Relaxed structures from a DFT study of gaseous Rh(SiH3)(CO)4; name: tetracarbonyl(silyl)rhodium

They can include metastable forms and fragments. An ion may have rearranged or come apart. Learned potentials proposed many of the starting structures.

The cation of Rh(SiH3)(CO)4 (4 C, 3 H, 4 O, 1 Rh and 1 Si atoms, charge +1, doublet), relaxed in ωB97X-D3(BJ):
13
pbc="F F F"
Rh -0.524 0.301 0.115
Si 0.833 -1.623 -0.476
H 1.591 -1.315 -1.708
H 1.756 -1.921 0.642
H -0.146 -2.713 -0.688
C -0.699 0.453 -1.862
O -0.774 0.568 -2.978
C 1.174 1.375 0.27
O 2.146 1.935 0.345
C -1.926 1.801 0.598
O -2.661 2.608 0.855
C -0.426 -0.516 1.927
O -0.344 -0.951 2.961

The anion of Rh(SiH3)(CO)4 (4 C, 3 H, 4 O, 1 Rh and 1 Si atoms, charge -1, doublet), relaxed in ωB97X-D3(BJ):
13
pbc="F F F"
Rh 0.181 0.528 -0.072
Si -0.573 -1.717 -0.184
H 0.361 -2.68 -0.863
H -0.825 -2.367 1.148
H -1.869 -1.928 -0.917
C 0.248 0.496 -2.006
O 0.243 0.353 -3.15
C 0.89 2.628 0.161
O 1.064 3.229 1.148
C -1.456 0.962 0.821
O -2.456 1.139 1.368
C 1.669 -0.099 0.957
O 2.524 -0.544 1.589
